Relaxed surfaces of SmRhSb (Pnma)

Miller indices refer to the conventional cell with roughly a = 7.3 Å, b = 4.5 Å, c = 7.9 Å. A slab's termination, or an adsorbate's site, needn't be the most stable one. Unless it was free, the lattice is the bulk crystal's, which may come from another functional.

A (101) slab (8 Rh, 8 Sb and 8 Sm atoms), relaxed in RPBE with the first 12 atoms held:
24
Lattice="4.6369 0 0 0 10.8727 0 0 0 24.2312" pbc="T T F"
Rh 3.478 4.386 10.005
Sb 1.159 9.853 9.954
Sb 1.159 3.359 10.935
Rh 3.478 8.848 10.908
Sm 3.478 1.125 10.969
Sm 1.159 6.665 11.081
Sm 3.478 4.208 13.151
Rh 1.159 2.025 13.323
Sb 3.478 7.514 13.296
Sm 1.159 9.747 13.262
Rh 1.159 6.487 14.226
Sb 3.478 1.019 14.277
Sb 3.478 2.304 7.794
Sm 3.478 9.908 7.861
Sm 1.159 4.487 7.953
Rh 1.159 7.849 8.321
Sb 3.478 6.655 8.499
Rh 1.159 1.422 8.826
Rh 3.478 9.45 15.405
Sb 1.159 4.218 15.732
Rh 3.478 3.023 15.91
Sm 3.478 6.386 16.278
Sm 1.159 0.964 16.37
Sb 1.159 8.568 16.437

A (101) slab (8 Rh, 8 Sb and 8 Sm atoms), relaxed in RPBE with the first 12 atoms held:
24
Lattice="4.6369 0 0 0 10.8727 0 0 0 24.2312" pbc="T T F"
Sb 3.478 2.304 6.544
Sm 3.478 9.908 6.611
Sm 1.159 4.487 6.703
Rh 1.159 7.849 7.071
Sb 3.478 6.655 7.249
Rh 1.159 1.422 7.576
Sb 1.159 9.853 8.704
Rh 3.478 4.386 8.755
Sm 3.478 1.125 9.719
Sb 1.159 3.359 9.685
Rh 3.478 8.848 9.658
Sm 1.159 6.665 9.831
Sm 3.478 4.267 11.908
Sm 1.159 9.684 11.962
Sb 3.478 7.545 12.064
Rh 1.159 2.147 12.281
Sb 3.478 0.84 12.826
Rh 1.159 6.491 12.958
Rh 3.478 9.435 14.209
Rh 3.478 2.915 14.399
Sb 1.159 4.188 14.502
Sm 1.159 0.904 15.014
Sm 3.478 6.333 15.037
Sb 1.159 8.505 15.172

A (101) slab with H added as an adsorbate (1 H, 16 Rh, 16 Sb and 16 Sm atoms), relaxed in RPBE with the first 24 atoms held:
49
Lattice="9.2738 0 0 0 10.8727 0 0 0 24.2312" pbc="T T F"
Sb 3.478 2.304 6.544
Sb 8.115 2.304 6.544
Sm 3.478 9.908 6.611
Sm 8.115 9.908 6.611
Sm 1.159 4.487 6.703
Sm 5.796 4.487 6.703
Rh 1.159 7.849 7.071
Rh 5.796 7.849 7.071
Sb 3.478 6.655 7.249
Sb 8.115 6.655 7.249
Rh 1.159 1.422 7.576
Rh 5.796 1.422 7.576
Sb 1.159 9.853 8.704
Sb 5.796 9.853 8.704
Rh 3.478 4.386 8.755
Rh 8.115 4.386 8.755
Sm 3.478 1.125 9.719
Sm 8.115 1.125 9.719
Sb 1.159 3.359 9.685
Sb 5.796 3.359 9.685
Rh 3.478 8.848 9.658
Rh 8.115 8.848 9.658
Sm 1.159 6.665 9.831
Sm 5.796 6.665 9.831
Sm 8.112 4.228 11.891
Sm 3.479 4.256 11.895
Sb 8.114 7.522 12.036
Sm 1.137 9.713 11.983
Sm 5.818 9.713 11.982
Sb 3.478 7.55 12.054
Rh 1.154 2.127 12.217
Rh 5.801 2.127 12.218
Sb 3.477 0.85 12.888
Sb 8.116 0.931 12.873
Rh 1.148 6.497 12.975
Rh 5.805 6.502 12.98
Rh 3.479 9.392 14.182
Rh 8.114 9.426 14.151
Rh 3.477 2.937 14.426
Sb 1.131 4.137 14.365
Sb 5.823 4.141 14.37
Rh 8.113 2.808 14.78
Sm 3.475 6.311 15.011
Sm 8.117 6.279 15.011
Sm 1.113 0.903 15.102
Sm 5.843 0.902 15.1
Sb 1.149 8.495 15.16
Sb 5.806 8.495 15.165
H 8.12 1.652 16.036

A (101) slab with H added as an adsorbate (1 H, 16 Rh, 16 Sb and 16 Sm atoms), relaxed in RPBE with the first 24 atoms held:
49
Lattice="9.2738 0 0 0 10.8727 0 0 0 24.2312" pbc="T T F"
Sb 3.478 2.304 6.544
Sb 8.115 2.304 6.544
Sm 3.478 9.908 6.611
Sm 8.115 9.908 6.611
Sm 1.159 4.487 6.703
Sm 5.796 4.487 6.703
Rh 1.159 7.849 7.071
Rh 5.796 7.849 7.071
Sb 3.478 6.655 7.249
Sb 8.115 6.655 7.249
Rh 1.159 1.422 7.576
Rh 5.796 1.422 7.576
Sb 1.159 9.853 8.704
Sb 5.796 9.853 8.704
Rh 3.478 4.386 8.755
Rh 8.115 4.386 8.755
Sm 3.478 1.125 9.719
Sm 8.115 1.125 9.719
Sb 1.159 3.359 9.685
Sb 5.796 3.359 9.685
Rh 3.478 8.848 9.658
Rh 8.115 8.848 9.658
Sm 1.159 6.665 9.831
Sm 5.796 6.665 9.831
Sm 8.115 4.278 11.821
Sm 3.478 4.218 11.87
Sm 1.245 9.727 11.996
Sm 5.71 9.727 11.996
Sb 3.478 7.491 12.056
Sb 8.115 7.579 12.057
Rh 1.117 2.109 12.156
Rh 5.838 2.109 12.156
Sb 8.115 0.803 12.833
Sb 3.478 1.07 13.028
Rh 1.156 6.498 13.026
Rh 5.799 6.498 13.026
Rh 3.478 9.467 14.144
Sb 1.146 4.083 14.227
Sb 5.81 4.083 14.227
Rh 8.115 9.417 14.214
Rh 8.115 2.886 14.371
Rh 3.478 3.126 15.025
Sm 3.478 6.265 15.039
Sm 8.115 6.339 14.993
Sm 1.134 0.919 15.081
Sm 5.822 0.919 15.081
Sb 1.178 8.521 15.198
Sb 5.778 8.521 15.198
H 3.478 4.102 16.326

A (101) slab with CH3 added as an adsorbate (1 C, 3 H, 16 Rh, 16 Sb and 16 Sm atoms), relaxed in RPBE with the first 24 atoms held:
52
Lattice="9.2738 0 0 0 10.8727 0 0 0 24.2312" pbc="T T F"
Sb 3.478 2.304 6.544
Sb 8.115 2.304 6.544
Sm 3.478 9.908 6.611
Sm 8.115 9.908 6.611
Sm 1.159 4.487 6.703
Sm 5.796 4.487 6.703
Rh 1.159 7.849 7.071
Rh 5.796 7.849 7.071
Sb 3.478 6.655 7.249
Sb 8.115 6.655 7.249
Rh 1.159 1.422 7.576
Rh 5.796 1.422 7.576
Sb 1.159 9.853 8.704
Sb 5.796 9.853 8.704
Rh 3.478 4.386 8.755
Rh 8.115 4.386 8.755
Sm 3.478 1.125 9.719
Sm 8.115 1.125 9.719
Sb 1.159 3.359 9.685
Sb 5.796 3.359 9.685
Rh 3.478 8.848 9.658
Rh 8.115 8.848 9.658
Sm 1.159 6.665 9.831
Sm 5.796 6.665 9.831
Sm 3.478 4.218 11.889
Sm 8.115 4.254 11.896
Sb 3.478 7.507 12.028
Sm 1.197 9.727 11.984
Sm 5.759 9.726 11.985
Sb 8.115 7.563 12.054
Rh 1.163 2.107 12.183
Rh 5.79 2.109 12.186
Sb 8.114 0.86 12.896
Sb 3.477 0.972 12.931
Rh 1.161 6.498 12.98
Rh 5.794 6.498 12.98
Rh 3.477 9.413 14.117
Rh 8.114 9.395 14.174
Sb 1.195 4.125 14.337
Sb 5.765 4.127 14.34
Rh 8.117 2.934 14.448
Rh 3.485 2.844 14.871
Sm 3.479 6.286 14.997
Sm 8.115 6.312 15.001
Sm 1.194 0.913 15.121
Sm 5.762 0.915 15.121
Sb 1.168 8.5 15.164
Sb 5.787 8.501 15.166
H 3.525 0.499 16.676
C 3.448 1.614 16.716
H 2.543 1.821 17.33
H 4.254 1.954 17.395

A (101) slab with CH3 added as an adsorbate (1 C, 3 H, 16 Rh, 16 Sb and 16 Sm atoms), relaxed in RPBE with the first 24 atoms held:
52
Lattice="9.2738 0 0 0 10.8727 0 0 0 24.2312" pbc="T T F"
Sb 3.478 2.304 6.544
Sb 8.115 2.304 6.544
Sm 3.478 9.908 6.611
Sm 8.115 9.908 6.611
Sm 1.159 4.487 6.703
Sm 5.796 4.487 6.703
Rh 1.159 7.849 7.071
Rh 5.796 7.849 7.071
Sb 3.478 6.655 7.249
Sb 8.115 6.655 7.249
Rh 1.159 1.422 7.576
Rh 5.796 1.422 7.576
Sb 1.159 9.853 8.704
Sb 5.796 9.853 8.704
Rh 3.478 4.386 8.755
Rh 8.115 4.386 8.755
Sm 3.478 1.125 9.719
Sm 8.115 1.125 9.719
Sb 1.159 3.359 9.685
Sb 5.796 3.359 9.685
Rh 3.478 8.848 9.658
Rh 8.115 8.848 9.658
Sm 1.159 6.665 9.831
Sm 5.796 6.665 9.831
Sm 3.48 4.33 11.845
Sm 8.113 4.233 11.942
Sb 3.478 7.565 12.043
Sm 1.125 9.707 11.983
Sm 5.831 9.709 11.985
Sb 8.114 7.523 12.059
Rh 1.144 2.144 12.299
Rh 5.813 2.138 12.3
Sb 3.476 0.826 12.737
Rh 1.166 6.49 12.944
Rh 5.789 6.491 12.948
Sb 8.118 0.86 12.996
Rh 3.481 2.997 14.216
Rh 3.479 9.417 14.163
Rh 8.112 9.351 14.178
Rh 8.113 2.941 14.47
Sb 1.145 4.191 14.485
Sb 5.81 4.194 14.493
Sm 3.478 6.312 15.03
Sm 8.114 6.32 15.049
Sm 1.568 0.88 15.215
Sm 5.401 0.883 15.198
Sb 1.162 8.487 15.153
Sb 5.792 8.49 15.162
C 3.422 1.084 17.089
H 2.717 1.881 17.415
H 3.119 0.147 17.598
H 4.348 1.397 17.619

A (101) slab (16 Rh, 16 Sb and 16 Sm atoms), relaxed in RPBE with the first 24 atoms held:
48
Lattice="9.2738 0 0 0 10.8727 0 0 0 24.2312" pbc="T T F"
Sb 3.478 2.304 6.544
Sb 8.115 2.304 6.544
Sm 3.478 9.908 6.611
Sm 8.115 9.908 6.611
Sm 1.159 4.487 6.703
Sm 5.796 4.487 6.703
Rh 1.159 7.849 7.071
Rh 5.796 7.849 7.071
Sb 3.478 6.655 7.249
Sb 8.115 6.655 7.249
Rh 1.159 1.422 7.576
Rh 5.796 1.422 7.576
Sb 1.159 9.853 8.704
Sb 5.796 9.853 8.704
Rh 3.478 4.386 8.755
Rh 8.115 4.386 8.755
Sm 3.478 1.125 9.719
Sm 8.115 1.125 9.719
Sb 1.159 3.359 9.685
Sb 5.796 3.359 9.685
Rh 3.478 8.848 9.658
Rh 8.115 8.848 9.658
Sm 1.159 6.665 9.831
Sm 5.796 6.665 9.831
Sm 3.477 4.274 11.911
Sm 8.115 4.271 11.915
Sm 1.16 9.693 11.965
Sm 5.796 9.693 11.965
Sb 3.478 7.545 12.065
Sb 8.115 7.549 12.065
Rh 1.159 2.142 12.283
Rh 5.796 2.142 12.282
Sb 3.478 0.851 12.83
Sb 8.115 0.851 12.827
Rh 1.159 6.494 12.967
Rh 5.797 6.494 12.966
Rh 3.478 9.438 14.201
Rh 8.115 9.433 14.196
Rh 3.478 2.927 14.401
Rh 8.115 2.921 14.405
Sb 1.158 4.199 14.514
Sb 5.797 4.199 14.513
Sm 1.157 0.914 15.016
Sm 5.799 0.913 15.016
Sm 3.478 6.337 15.041
Sm 8.115 6.339 15.038
Sb 1.16 8.515 15.172
Sb 5.795 8.515 15.172
